Relaxed structures from a DFT study of interstitial N at the Σ9 (221)[1-10] symmetric tilt grain boundary in CsCl-type NiAl

They can include metastable forms and reference structures, such as a clean host or a free molecule. Learned potentials proposed many of the starting structures, and made any amorphous part.

A periodic cell (Al84NNi84), relaxed in r2SCAN with the first 21 atoms held:
169
Lattice="6.075 6.075 0 -6.075 6.075 0 0 0 27.7289" pbc="T T T"
Al -4.05 4.291 0.31
Al 0 4.291 0.31
Al 4.05 4.291 0.31
Ni 0 2.107 1.282
Ni -4.05 6.519 1.345
Ni 0 6.519 1.345
Ni 4.05 6.519 1.345
Ni -2.025 8.182 1.282
Ni 2.025 8.182 1.282
Ni -2.025 4.365 26.165
Ni 2.025 4.366 26.165
Ni 0 10.44 26.165
Ni -4.05 5.968 26.339
Ni 0 5.968 26.339
Ni 4.05 5.968 26.339
Al -2.025 2.268 27.45
Al 2.025 2.268 27.45
Al 0 8.343 27.45
Al 0 0.327 27.491
Al -2.025 6.402 27.491
Al 2.025 6.402 27.491
Al -2.026 5.583 2.278
Al 2.025 5.582 2.279
Al 0 11.658 2.278
Al -2.025 2.738 2.739
Al 2.024 2.737 2.739
Ni -4.052 4.204 2.735
Ni -0.001 4.204 2.733
Ni 4.047 4.205 2.733
Al -0.002 8.813 2.739
Ni 0.001 1.589 3.653
Ni -2.028 7.663 3.653
Ni 2.024 7.665 3.656
Al -4.051 6.261 4.002
Al -0.001 6.262 3.997
Al 4.049 6.262 3.997
Ni -2.027 4.808 4.523
Ni 2.023 4.813 4.53
Ni -0.002 10.883 4.523
Al 0 3.521 5.029
Al -2.027 9.596 5.028
Al 2.024 9.599 5.032
Ni -2.029 2.167 5.428
Ni 2.024 2.166 5.436
Ni 0.001 8.242 5.427
Al -0.002 0.803 5.942
Al -2.025 6.878 5.942
Al 2.024 6.883 5.948
Ni -4.051 5.547 6.405
Ni 0.003 5.543 6.392
Ni 4.045 5.543 6.392
Al -2.027 4.191 6.896
Al 2.023 4.184 6.913
Al -0.002 10.266 6.896
Ni -0.007 2.829 7.382
Ni -2.023 8.904 7.381
Ni 2.023 8.921 7.398
Al -4.052 7.579 7.834
Al 0.001 7.571 7.828
Al 4.043 7.57 7.828
Ni -0.001 0.146 8.343
Ni -2.028 6.221 8.343
Ni 2.022 6.217 8.354
Al -4.052 4.885 8.785
Al -0.004 4.866 8.758
Al 4.047 4.865 8.757
Ni 2.021 3.549 9.334
Ni -2.042 3.552 9.27
Ni 0.012 9.628 9.27
Al -0.008 2.135 9.753
Al -2.023 8.211 9.752
Al 2.022 8.203 9.766
Ni -0.012 6.841 10.154
Ni 4.056 6.84 10.154
Ni -4.053 6.884 10.165
Al 2.021 5.588 10.843
Al -2.039 5.582 10.857
Al 0.008 11.658 10.858
Ni -0.043 4.123 11.038
Ni 4.088 4.123 11.037
Ni -4.053 4.128 11.081
Al -2.06 2.816 11.61
Al 0.028 8.892 11.61
Al 2.022 2.817 11.707
Ni -0.091 1.669 12.205
Ni -1.942 7.743 12.202
Ni 2.021 7.754 12.3
Ni -4.053 6.224 12.472
Ni 0.023 6.152 12.464
Ni 4.021 6.152 12.464
N 2.024 3.545 13.527
Al -0.015 3.827 13.496
Al -2.017 9.902 13.495
Al 2.022 5.654 13.618
Al -2.032 5.773 13.62
Al 2.021 9.877 13.572
Al 0 11.848 13.62
Al -0.027 7.861 14.149
Al 4.069 7.861 14.149
Al -4.058 7.819 14.228
Ni -2.002 3.965 15.13
Ni -0.031 10.04 15.13
Ni -4.054 5.605 15.22
Ni -0.041 5.649 15.174
Ni 4.083 5.65 15.174
Ni 2.021 4.064 15.394
Al -0.003 0.519 16.15
Al -2.029 6.595 16.149
Al 2.022 6.527 16.151
Ni -4.052 7.936 16.63
Ni 0.016 7.949 16.599
Ni 4.029 7.949 16.6
Al 2.022 9.411 16.598
Al -0.01 3.342 16.685
Al -2.021 9.417 16.686
Ni -2.035 4.502 17.519
Ni 0.005 10.576 17.519
Ni 2.022 4.502 17.652
Al -4.054 5.888 17.887
Al -0.007 5.899 17.881
Al 4.05 5.899 17.881
Ni 0 1.259 18.413
Ni -2.032 7.333 18.413
Ni 2.021 7.337 18.406
Al 2.022 2.542 18.946
Al -2.024 2.561 18.9
Al -0.008 8.636 18.899
Ni -0.002 3.919 19.333
Ni -2.028 9.994 19.332
Ni 2.022 9.982 19.303
Al -2.029 5.271 19.828
Al -0.002 11.346 19.828
Al 2.022 5.291 19.881
Ni -4.052 6.599 20.3
Ni -0.011 6.622 20.287
Ni 4.056 6.622 20.287
Al 0.001 1.892 20.794
Al -2.031 7.967 20.793
Al 2.022 7.971 20.785
Ni -2.02 3.246 21.262
Ni 2.022 3.246 21.302
Ni -0.01 9.321 21.262
Al -4.052 4.574 21.713
Al -0.004 4.588 21.723
Al 4.049 4.588 21.723
Ni -2.031 5.938 22.236
Ni 0 12.013 22.236
Ni 2.022 5.951 22.255
Al -4.052 7.284 22.672
Al -0.007 7.294 22.664
Al 4.052 7.295 22.664
Ni 0.002 2.533 23.18
Ni -2.031 8.608 23.181
Ni 2.023 8.604 23.175
Al -2.026 3.945 23.647
Al -0.003 10.02 23.647
Al 2.024 3.954 23.66
Ni -4.052 5.292 24.032
Ni -0.006 5.306 24.033
Ni 4.052 5.306 24.033
Al 0.002 0.492 24.749
Al -2.03 6.567 24.749
Al 2.023 6.57 24.754
Ni -4.052 8.038 24.97
Ni -0.006 8.036 24.968
Ni 4.051 8.036 24.967
Al -0.001 3.268 25.518
Al -2.025 9.343 25.518
Al 2.024 9.34 25.517

A periodic cell (Al84NNi84), relaxed in r2SCAN with the first 21 atoms held:
169
Lattice="6.075 6.075 0 -6.075 6.075 0 0 0 27.7289" pbc="T T T"
Al -4.05 4.291 0.31
Al 0 4.291 0.31
Al 4.05 4.291 0.31
Ni 0 2.107 1.282
Ni -4.05 6.519 1.345
Ni 0 6.519 1.345
Ni 4.05 6.519 1.345
Ni -2.025 8.182 1.282
Ni 2.025 8.182 1.282
Ni -2.025 4.365 26.165
Ni 2.025 4.366 26.165
Ni 0 10.44 26.165
Ni -4.05 5.968 26.339
Ni 0 5.968 26.339
Ni 4.05 5.968 26.339
Al -2.025 2.268 27.45
Al 2.025 2.268 27.45
Al 0 8.343 27.45
Al 0 0.327 27.491
Al -2.025 6.402 27.491
Al 2.025 6.402 27.491
Al -2.027 5.585 2.281
Al 2.024 5.585 2.282
Al -0.002 11.66 2.282
Al -2.027 2.739 2.74
Al 2.022 2.737 2.741
Ni -4.055 4.205 2.737
Ni -0.002 4.204 2.736
Ni 4.044 4.205 2.737
Al -0.003 8.814 2.74
Ni -0.005 1.591 3.66
Ni -2.031 7.666 3.657
Ni 2.022 7.669 3.659
Al -4.054 6.263 4.007
Al -0.003 6.266 3.998
Al 4.045 6.263 4.003
Ni -2.027 4.814 4.528
Ni 2.02 4.812 4.532
Ni -0.008 10.889 4.531
Al -0.006 3.523 5.036
Al -2.032 9.597 5.036
Al 2.02 9.605 5.036
Ni -2.032 2.17 5.433
Ni 2.016 2.168 5.44
Ni -0.002 8.246 5.432
Al -2.034 6.884 5.949
Al -0.01 0.806 5.954
Al 2.019 6.884 5.951
Ni 4.038 5.542 6.406
Ni -4.062 5.553 6.415
Ni -0.006 5.552 6.39
Al -2.037 4.197 6.901
Al 2.013 4.186 6.916
Al -0.012 10.269 6.909
Ni -0.02 2.833 7.395
Ni -2.037 8.908 7.394
Ni 2.015 8.921 7.397
Al -4.068 7.583 7.845
Al -0.012 7.58 7.829
Al 4.034 7.572 7.835
Ni -0.021 0.146 8.368
Ni -2.045 6.229 8.358
Ni 2.005 6.214 8.354
Al -0.02 4.879 8.748
Al -4.066 4.887 8.79
Al 4.029 4.861 8.785
Ni -2.049 3.555 9.272
Ni 1.997 3.559 9.335
Ni -0.009 9.63 9.293
Al -0.014 2.139 9.787
Al -2.037 8.221 9.772
Al 2.013 8.198 9.763
Ni 4.038 6.838 10.145
Ni -0.03 6.859 10.146
Ni -4.064 6.89 10.177
Al -2.057 5.602 10.878
Al 2.012 5.598 10.881
Al -0.001 11.68 10.889
Ni -0.077 4.177 11.008
Ni -4.061 4.108 11.07
Ni 4.062 4.126 11.098
Al -2.046 2.802 11.606
Al 0.02 8.892 11.621
Al 2.069 2.837 11.681
Ni -0.038 1.715 12.324
Ni -1.956 7.781 12.29
Ni 2.025 7.806 12.303
Ni -4.033 6.146 12.463
Ni 0.018 6.179 12.463
Ni 4.06 6.191 12.475
N 1.302 2.955 13.399
Al -0.218 3.947 13.528
Al -2.03 5.802 13.647
Al 2.032 5.805 13.642
Al -1.908 9.914 13.567
Al 2.028 9.897 13.576
Al 0.022 11.835 13.642
Al -3.756 7.764 14.243
Al 0.005 7.874 14.174
Al 3.985 7.88 14.171
Ni 2.034 3.955 15.11
Ni -2.03 3.99 15.162
Ni -4.047 5.624 15.231
Ni 4.047 5.64 15.207
Ni 0.009 5.655 15.225
Ni 0.024 10.056 15.163
Al 0.008 0.51 16.156
Al -2.008 6.555 16.188
Al 2.029 6.58 16.16
Al -0.005 3.351 16.65
Ni -4.036 7.946 16.636
Ni 0.007 7.958 16.617
Ni 4.06 7.953 16.6
Al -2.022 9.416 16.583
Al 2.031 9.416 16.636
Ni -2.029 4.492 17.549
Ni 2.036 4.486 17.493
Ni -0.005 10.568 17.529
Al -4.053 5.89 17.894
Al 0.008 5.897 17.888
Al 4.056 5.9 17.878
Ni 0.006 1.268 18.412
Ni -2.022 7.349 18.42
Ni 2.027 7.344 18.409
Al -2.022 2.555 18.911
Al 2.026 2.569 18.918
Al 0.004 8.638 18.913
Ni 0.001 3.918 19.31
Ni -2.023 9.992 19.301
Ni 2.027 9.989 19.325
Al -2.024 5.277 19.834
Al 2.027 5.272 19.814
Al 0 11.352 19.828
Ni -4.049 6.618 20.29
Ni 0.001 6.615 20.287
Ni 4.048 6.611 20.285
Al -0.001 1.896 20.787
Al -2.024 7.974 20.789
Al 2.027 7.967 20.788
Ni -2.026 3.247 21.275
Ni 2.024 3.252 21.273
Ni 0.004 9.323 21.272
Al -4.049 4.586 21.716
Al 0 4.584 21.711
Al 4.051 4.584 21.708
Ni -2.025 5.944 22.236
Ni 2.025 5.94 22.229
Ni -0.001 12.017 22.233
Al -4.05 7.295 22.663
Al 0.002 7.293 22.662
Al 4.05 7.291 22.662
Ni -0.002 2.535 23.175
Ni -2.023 8.611 23.174
Ni 2.026 8.609 23.176
Al -2.025 3.951 23.649
Al 2.025 3.951 23.648
Al 0.001 10.026 23.648
Ni -4.05 5.307 24.03
Ni 0 5.306 24.027
Ni 4.05 5.304 24.027
Al -0.001 0.494 24.748
Al -2.024 6.57 24.749
Al 2.025 6.568 24.748
Ni -4.052 8.037 24.966
Ni 0 8.037 24.965
Ni 4.049 8.037 24.965
Al 0 3.271 25.514
Al -2.025 9.345 25.514
Al 2.025 9.345 25.515

A periodic cell (Al84NNi84), relaxed in r2SCAN with the first 21 atoms held:
169
Lattice="6.075 6.075 0 -6.075 6.075 0 0 0 27.7289" pbc="T T T"
Al -4.05 4.291 0.31
Al 0 4.291 0.31
Al 4.05 4.291 0.31
Ni 0 2.107 1.282
Ni -4.05 6.519 1.345
Ni 0 6.519 1.345
Ni 4.05 6.519 1.345
Ni -2.025 8.182 1.282
Ni 2.025 8.182 1.282
Ni -2.025 4.365 26.165
Ni 2.025 4.366 26.165
Ni 0 10.44 26.165
Ni -4.05 5.968 26.339
Ni 0 5.968 26.339
Ni 4.05 5.968 26.339
Al -2.025 2.268 27.45
Al 2.025 2.268 27.45
Al 0 8.343 27.45
Al 0 0.327 27.491
Al -2.025 6.402 27.491
Al 2.025 6.402 27.491
Al -2.024 5.583 2.28
Al 2.025 5.589 2.281
Al 0.003 11.658 2.28
Al -2.023 2.738 2.74
Al 2.028 2.74 2.737
Ni -4.053 4.201 2.74
Ni 0.001 4.207 2.733
Ni 4.05 4.206 2.732
Al 0 8.811 2.742
Ni 0.011 1.591 3.653
Ni -2.025 7.661 3.655
Ni 2.026 7.671 3.664
Al -4.047 6.26 4.003
Al 0.002 6.264 4.005
Al 4.054 6.266 3.993
Ni -2.024 4.81 4.526
Ni 2.028 4.822 4.529
Ni 0.003 10.884 4.528
Al 0.006 3.529 5.026
Al -2.022 9.598 5.025
Al 2.028 9.598 5.047
Ni -2.012 2.17 5.422
Ni 2.029 2.169 5.429
Ni 0.002 8.245 5.443
Al 0.007 0.803 5.94
Al -2.02 6.876 5.948
Al 2.028 6.888 5.957
Ni -4.047 5.547 6.412
Ni 0.007 5.545 6.412
Ni 4.058 5.548 6.38
Al -2.029 4.191 6.904
Al 2.029 4.191 6.897
Al 0.007 10.269 6.914
Ni -0.01 2.829 7.369
Ni -2.018 8.905 7.37
Ni 2.019 8.922 7.428
Al -4.043 7.579 7.827
Al 0.006 7.575 7.846
Al 4.046 7.578 7.811
Ni 0.008 0.166 8.351
Ni -2.016 6.214 8.358
Ni 2.031 6.203 8.373
Al 4.062 4.864 8.739
Al -4.045 4.899 8.808
Al -0.003 4.854 8.777
Ni -2.036 3.546 9.286
Ni 2.026 3.549 9.272
Ni 0.011 9.644 9.32
Al 0.009 2.156 9.764
Al -2.006 8.22 9.753
Al 2.024 8.203 9.788
Ni 4.05 6.852 10.092
Ni -0.015 6.833 10.167
Ni -4.019 6.942 10.171
Al -2.043 5.591 10.88
Al 1.977 5.596 10.862
Al 0.083 11.721 10.861
Ni -1.822 10.22 11.029
Ni -4.023 4.113 11.107
Ni -0.068 4.125 11.077
Al -2.025 2.77 11.63
Al 2.039 2.908 11.667
Al 0.046 8.856 11.651
Ni 0.032 1.75 12.32
N 2.919 4.637 12.278
Ni -2.011 7.781 12.277
Ni 2.031 7.79 12.341
Ni 4.114 6.25 12.43
Ni -4.038 6.202 12.47
Ni -0.017 6.196 12.476
Al -0.065 3.81 13.607
Al 2.014 5.721 13.632
Al -2.036 5.766 13.643
Al 2.033 9.899 13.591
Al 0.015 11.845 13.639
Al -2.079 9.824 13.674
Al -4.093 7.879 14.19
Al 0.032 7.858 14.175
Al 4.009 7.862 14.193
Ni -0.021 10.044 15.137
Ni -2.045 3.977 15.169
Ni 1.991 3.984 15.242
Ni -4.065 5.646 15.214
Ni -0.013 5.637 15.201
Ni 4.067 5.626 15.246
Al -0.007 0.518 16.161
Al 2.02 6.543 16.157
Al -2.038 6.568 16.162
Ni -4.061 7.948 16.627
Ni -0.014 7.946 16.599
Ni 4.033 7.952 16.62
Al 2.004 9.416 16.613
Al -0.021 3.346 16.651
Al -2.046 9.417 16.66
Ni -2.051 4.49 17.543
Ni -0.021 10.575 17.516
Ni 2.008 4.497 17.592
Al -4.067 5.893 17.885
Al -0.016 5.894 17.881
Al 4.036 5.899 17.895
Ni -0.015 1.273 18.417
Ni -2.038 7.337 18.414
Ni 2.006 7.345 18.403
Al -2.04 2.558 18.919
Al 2.013 2.552 18.928
Al -0.018 8.637 18.901
Ni -0.014 3.916 19.328
Ni -2.038 9.992 19.326
Ni 2.006 9.987 19.307
Al -2.04 5.273 19.834
Al -0.013 11.35 19.825
Al 2.013 5.284 19.852
Ni -4.062 6.607 20.291
Ni -0.014 6.617 20.282
Ni 4.043 6.615 20.296
Al -0.009 1.893 20.794
Al -2.036 7.968 20.79
Al 2.014 7.97 20.785
Ni -2.029 3.246 21.277
Ni 2.015 3.248 21.284
Ni -0.01 9.323 21.264
Al -4.059 4.581 21.712
Al -0.01 4.588 21.719
Al 4.042 4.584 21.72
Ni -2.037 5.941 22.238
Ni 2.016 5.947 22.242
Ni -0.008 12.014 22.236
Al -4.058 7.289 22.666
Al -0.01 7.294 22.661
Al 4.044 7.292 22.667
Ni -0.005 2.535 23.179
Ni -2.034 8.607 23.177
Ni 2.019 8.608 23.174
Al -0.007 10.022 23.647
Al -2.031 3.95 23.651
Al 2.019 3.952 23.653
Ni -4.059 5.3 24.03
Ni -0.008 5.308 24.031
Ni 4.045 5.303 24.033
Al -0.004 0.493 24.749
Al -2.032 6.568 24.749
Al 2.02 6.57 24.751
Ni -4.057 8.038 24.967
Ni -0.006 8.036 24.966
Ni 4.045 8.037 24.967
Al -0.002 3.27 25.517
Al -2.027 9.342 25.516
Al 2.023 9.343 25.515

A periodic cell (Al84NNi84), relaxed in r2SCAN with the first 21 atoms held:
169
Lattice="6.075 6.075 0 -6.075 6.075 0 0 0 27.7289" pbc="T T T"
Al -4.05 4.291 0.31
Al 0 4.291 0.31
Al 4.05 4.291 0.31
Ni 0 2.107 1.282
Ni -4.05 6.519 1.345
Ni 0 6.519 1.345
Ni 4.05 6.519 1.345
Ni -2.025 8.182 1.282
Ni 2.025 8.182 1.282
Ni -2.025 4.365 26.165
Ni 2.025 4.366 26.165
Ni 0 10.44 26.165
Ni -4.05 5.968 26.339
Ni 0 5.968 26.339
Ni 4.05 5.968 26.339
Al -2.025 2.268 27.45
Al 2.025 2.268 27.45
Al 0 8.343 27.45
Al 0 0.327 27.491
Al -2.025 6.402 27.491
Al 2.025 6.402 27.491
Al -2.024 5.577 2.281
Al 2.026 5.578 2.281
Al 0.001 11.653 2.282
Al -2.023 2.73 2.745
Al 2.026 2.73 2.745
Ni -4.05 4.198 2.738
Ni 0.001 4.199 2.739
Ni 4.049 4.199 2.737
Al 0 8.806 2.744
Ni 0.003 1.58 3.66
Ni -2.024 7.654 3.659
Ni 2.027 7.657 3.656
Al -4.048 6.25 4.01
Al 0.003 6.254 4.005
Al 4.052 6.253 4.006
Ni -2.022 4.799 4.532
Ni 2.026 4.801 4.53
Ni 0 10.874 4.532
Al 0.004 3.511 5.038
Al -2.023 9.586 5.035
Al 2.028 9.587 5.037
Ni -2.02 2.155 5.437
Ni 2.027 2.152 5.439
Ni 0.001 8.231 5.437
Al 2.029 6.87 5.948
Al 0.004 0.789 5.956
Al -2.023 6.865 5.953
Ni -4.047 5.525 6.42
Ni 0.006 5.532 6.408
Ni 4.052 5.529 6.409
Al -2.018 4.172 6.913
Al 2.028 4.173 6.908
Al 0.002 10.248 6.916
Ni 0.009 2.816 7.398
Ni -2.028 8.893 7.393
Ni 2.031 8.899 7.393
Al -4.045 7.551 7.842
Al 0.004 7.561 7.834
Al 4.059 7.558 7.838
Ni 2.033 6.203 8.347
Ni 0.009 0.119 8.369
Ni -2.017 6.196 8.358
Al -4.041 4.84 8.81
Al 0.01 4.849 8.782
Al 4.055 4.847 8.785
Ni -2.009 3.536 9.303
Ni 2.032 3.524 9.294
Ni 0.005 9.607 9.31
Al 0.008 2.108 9.783
Al -2.017 8.185 9.771
Al 2.036 8.202 9.756
Ni 0.018 6.838 10.146
Ni -4.031 6.828 10.164
Ni 4.053 6.832 10.154
Al -2.008 5.573 10.871
Al 2.033 5.56 10.859
Al 0.007 11.645 10.876
Ni 0.016 4.104 11.086
Ni 4.059 4.092 11.085
Ni -4.036 4.091 11.152
Al -2.011 2.798 11.628
Al 2.023 2.789 11.635
Al 0.001 8.85 11.646
Ni 2.039 7.745 12.192
Ni -0.003 1.702 12.339
Ni -2.039 7.773 12.306
Ni 4.054 6.146 12.473
Ni -4.054 6.172 12.475
Ni 0.001 6.188 12.467
Al 0.04 3.824 13.57
Al -2.036 5.722 13.606
Al 2.023 5.737 13.601
Al -2.048 9.882 13.569
Al 0.022 11.764 13.614
Al 1.992 9.738 13.693
Al 4.205 7.784 14.125
Al -4.045 7.86 14.171
Al -0.162 7.856 14.178
Ni 2.036 3.978 15.138
Ni -1.925 4.019 15.188
Ni -4.047 5.629 15.19
Ni 4.049 5.602 15.247
Ni 0.024 5.657 15.203
N 2.86 8.6 15.198
Ni -0.054 10.04 15.155
Al 0.024 0.505 16.123
Al -2.038 6.565 16.145
Al 2.032 6.745 16.062
Ni -4.042 7.96 16.597
Ni -0.073 7.964 16.622
Ni 4.155 7.993 16.612
Al -2.056 9.428 16.632
Al 0.058 3.396 16.655
Al 1.95 9.456 16.68
Ni 2.039 4.597 17.495
Ni -0.039 10.598 17.509
Ni -2.051 4.533 17.569
Al -4.068 5.928 17.878
Al 0.002 5.938 17.873
Al 4.04 5.943 17.872
Ni -0.019 1.324 18.366
Ni -2.044 7.365 18.405
Ni 2.012 7.374 18.377
Al -2.038 2.584 18.926
Al 2.014 2.618 18.878
Al -0.015 8.659 18.907
Ni -0.008 3.962 19.295
Ni -2.032 10.022 19.299
Ni 2.014 10.013 19.292
Al -2.04 5.305 19.84
Al 2.019 5.308 19.819
Al -0.008 11.385 19.81
Ni -0.017 6.634 20.285
Ni 4.046 6.634 20.286
Ni -4.059 6.653 20.264
Al -0.007 1.925 20.766
Al -2.036 7.998 20.779
Al 2.017 7.992 20.774
Ni -2.033 3.27 21.28
Ni 2.018 3.272 21.255
Ni -0.003 9.347 21.259
Al -4.057 4.611 21.701
Al -0.006 4.604 21.707
Al 4.045 4.604 21.705
Ni -2.027 5.964 22.239
Ni 2.018 5.961 22.226
Ni -0.004 12.041 22.22
Al -4.056 7.317 22.647
Al -0.003 7.315 22.654
Al 4.043 7.311 22.656
Ni -0.007 2.551 23.167
Ni -2.029 8.627 23.169
Ni 2.02 8.629 23.167
Al -2.03 3.967 23.649
Al 2.021 3.965 23.641
Al -0.004 10.043 23.641
Ni -4.056 5.331 24.016
Ni -0.002 5.325 24.021
Ni 4.044 5.323 24.021
Al -0.004 0.505 24.747
Al 2.022 6.58 24.747
Al -2.028 6.581 24.75
Ni -4.056 8.044 24.958
Ni -0.004 8.047 24.959
Ni 4.045 8.045 24.962
Al -0.001 3.283 25.506
Al -2.027 9.358 25.506
Al 2.023 9.361 25.504

A periodic cell (Al84NNi84), relaxed in r2SCAN with the first 21 atoms held:
169
Lattice="6.075 6.075 0 -6.075 6.075 0 0 0 27.7289" pbc="T T T"
Al -4.05 4.291 0.31
Al 0 4.291 0.31
Al 4.05 4.291 0.31
Ni 0 2.107 1.282
Ni -4.05 6.519 1.345
Ni 0 6.519 1.345
Ni 4.05 6.519 1.345
Ni -2.025 8.182 1.282
Ni 2.025 8.182 1.282
Ni -2.025 4.365 26.165
Ni 2.025 4.366 26.165
Ni 0 10.44 26.165
Ni -4.05 5.968 26.339
Ni 0 5.968 26.339
Ni 4.05 5.968 26.339
Al -2.025 2.268 27.45
Al 2.025 2.268 27.45
Al 0 8.343 27.45
Al 0 0.327 27.491
Al -2.025 6.402 27.491
Al 2.025 6.402 27.491
Al -2.025 5.569 2.278
Al 2.025 5.575 2.279
Al 0 11.649 2.279
Al -2.026 2.725 2.746
Al 2.024 2.727 2.745
Ni -4.052 4.195 2.738
Ni -0.002 4.195 2.738
Ni 4.048 4.197 2.734
Al -0.001 8.803 2.745
Ni 0.001 1.576 3.658
Ni -2.026 7.645 3.65
Ni 2.022 7.65 3.658
Al -4.051 6.246 4.005
Al -0.001 6.246 4.005
Al 4.049 6.247 4.003
Ni -2.027 4.793 4.53
Ni 2.022 4.793 4.527
Ni 0 10.868 4.528
Al -0.002 3.503 5.037
Al -2.026 9.577 5.024
Al 2.024 9.578 5.037
Ni -2.027 2.145 5.436
Ni 2.023 2.147 5.437
Ni -0.002 8.222 5.437
Al -2.026 6.858 5.942
Al -0.002 0.783 5.951
Al 2.024 6.857 5.95
Ni -4.052 5.522 6.411
Ni 0 5.522 6.411
Ni 4.049 5.512 6.4
Al -2.027 4.16 6.909
Al 2.02 4.165 6.907
Al 0.001 10.24 6.907
Ni -0.007 2.808 7.401
Ni -2.027 8.887 7.372
Ni 2.026 8.882 7.4
Al -4.053 7.549 7.839
Al -0.002 7.548 7.839
Al 4.047 7.535 7.83
Ni -2.028 6.189 8.334
Ni 0.006 0.11 8.357
Ni 2.014 6.185 8.356
Al -4.045 4.842 8.79
Al -0.012 4.843 8.79
Al 4.047 4.824 8.791
Ni -2.027 3.5 9.299
Ni 2.008 3.529 9.291
Ni 0.011 9.603 9.291
Al -2.029 8.204 9.724
Al -0.001 2.09 9.778
Al 2.019 8.165 9.778
Ni 4.047 6.801 10.128
Ni -4.037 6.832 10.176
Ni -0.021 6.833 10.176
Al -2.029 5.516 10.845
Al 2.024 5.558 10.866
Al -0.006 11.633 10.866
Ni -4.036 4.073 11.084
Ni -0.019 4.073 11.085
Ni 4.047 4.085 11.15
Al -2.028 2.736 11.637
Al 2.007 2.805 11.629
Al 0.012 8.881 11.63
Ni -2.027 7.653 12.068
Ni 0.02 1.689 12.337
Ni 1.999 7.763 12.337
Ni -4.114 6.117 12.473
Ni 0.058 6.118 12.473
Ni 4.047 6.202 12.459
Al 0.001 3.803 13.588
Al 2.055 5.698 13.636
Al -2.028 5.782 13.604
Al 2.018 9.878 13.588
Al -0.037 11.773 13.636
Al -2.028 9.748 13.652
N -2.03 7.783 14.091
Al -4.008 7.814 14.228
Al -0.05 7.814 14.228
Al 4.045 7.855 14.183
Ni -2.028 4.004 15.131
Ni 2.005 3.957 15.177
Ni 4.047 5.576 15.222
Ni 0.013 10.032 15.177
Ni -4.088 5.588 15.276
Ni 0.03 5.589 15.277
Al -2.028 6.726 16.023
Al -0.017 0.518 16.153
Al 2.037 6.593 16.153
Al -0.027 3.356 16.639
Ni -4.1 7.981 16.649
Ni 0.047 7.981 16.648
Ni 4.048 7.957 16.598
Al 2.048 9.431 16.638
Al -2.027 9.454 16.722
Ni 2.006 4.521 17.525
Ni -2.027 4.586 17.491
Ni 0.016 10.596 17.524
Al -4.048 5.932 17.871
Al -0.007 5.931 17.87
Al 4.048 5.926 17.895
Ni -0.013 1.305 18.41
Ni -2.027 7.377 18.355
Ni 2.034 7.379 18.41
Al -2.027 2.62 18.88
Al 2.021 2.594 18.928
Al 0 8.669 18.928
Ni -0.005 3.956 19.308
Ni -2.026 10.019 19.307
Ni 2.027 10.031 19.307
Al -2.027 5.311 19.813
Al 2.026 5.305 19.827
Al -0.005 11.38 19.827
Ni -4.055 6.636 20.277
Ni 0.002 6.636 20.277
Ni 4.048 6.66 20.272
Al -0.003 1.925 20.782
Al -2.027 7.992 20.771
Al 2.023 8 20.782
Ni -2.027 3.276 21.256
Ni 2.025 3.272 21.281
Ni -0.006 9.346 21.28
Al -4.053 4.608 21.708
Al -0.002 4.608 21.708
Al 4.048 4.612 21.707
Ni -2.028 5.962 22.222
Ni 2.024 5.965 22.233
Ni -0.005 12.04 22.234
Al -4.051 7.311 22.655
Al -0.004 7.311 22.655
Al 4.048 7.318 22.653
Ni 0 2.553 23.171
Ni -2.027 8.627 23.169
Ni 2.021 8.628 23.171
Al -2.027 3.967 23.641
Al 2.024 3.969 23.65
Al -0.003 10.043 23.649
Ni -4.051 5.324 24.024
Ni -0.004 5.325 24.024
Ni 4.048 5.329 24.022
Al -0.001 0.506 24.75
Al -2.027 6.58 24.747
Al 2.023 6.582 24.749
Ni -4.051 8.046 24.962
Ni -0.004 8.045 24.962
Ni 4.048 8.046 24.959
Al -0.001 3.283 25.508
Al -2.026 9.358 25.508
Al 2.025 9.357 25.508
